Relaxed crystal structures

KPt2Al2 (I4/mmm), relaxed in r2SCAN:
{"group": "I4/mmm", "cell": {"a": 4.203, "c": 11.195}, "sites": [["K", "2a", 0, 0, 0], ["Al", "4d", 0, 0.5, 0.25], ["Pt", "4e", 0, 0, 0.3737]]}

RbPt2Al2 (I4/mmm), relaxed in r2SCAN:
{"group": "I4/mmm", "cell": {"a": 4.165, "c": 13.671}, "sites": [["Rb", "2a", 0, 0, 0], ["Al", "4d", 0, 0.5, 0.25], ["Pt", "4e", 0, 0, 0.3465]]}

KCa2Sb2 (I4/mmm), relaxed in r2SCAN:
{"group": "I4/mmm", "cell": {"a": 5.317, "c": 13.235}, "sites": [["K", "2a", 0, 0, 0], ["Ca", "4d", 0, 0.5, 0.25], ["Sb", "4e", 0, 0, 0.3781]]}

KZr2As2 (I4/mmm), relaxed in r2SCAN:
{"group": "I4/mmm", "cell": {"a": 4.552, "c": 14.027}, "sites": [["K", "2a", 0, 0, 0], ["Zr", "4d", 0, 0.5, 0.25], ["As", "4e", 0, 0, 0.3522]]}

KCa2Pt2 (I4/mmm), relaxed in r2SCAN:
{"group": "I4/mmm", "cell": {"a": 4.931, "c": 11.453}, "sites": [["K", "2a", 0, 0, 0], ["Ca", "4d", 0, 0.5, 0.25], ["Pt", "4e", 0, 0, 0.3855]]}

KRh2P2 (I4/mmm), relaxed in LDA:
{"group": "I4/mmm", "cell": {"a": 3.85, "c": 12.598}, "sites": [["K", "2a", 0, 0, 0], ["Rh", "4d", 0, 0.5, 0.25], ["P", "4e", 0, 0, 0.3508]]}

KV2P2 (I4/mmm), relaxed in r2SCAN:
{"group": "I4/mmm", "cell": {"a": 3.936, "c": 13.526}, "sites": [["K", "2a", 0, 0, 0], ["V", "4d", 0, 0.5, 0.25], ["P", "4e", 0, 0, 0.3487]]}
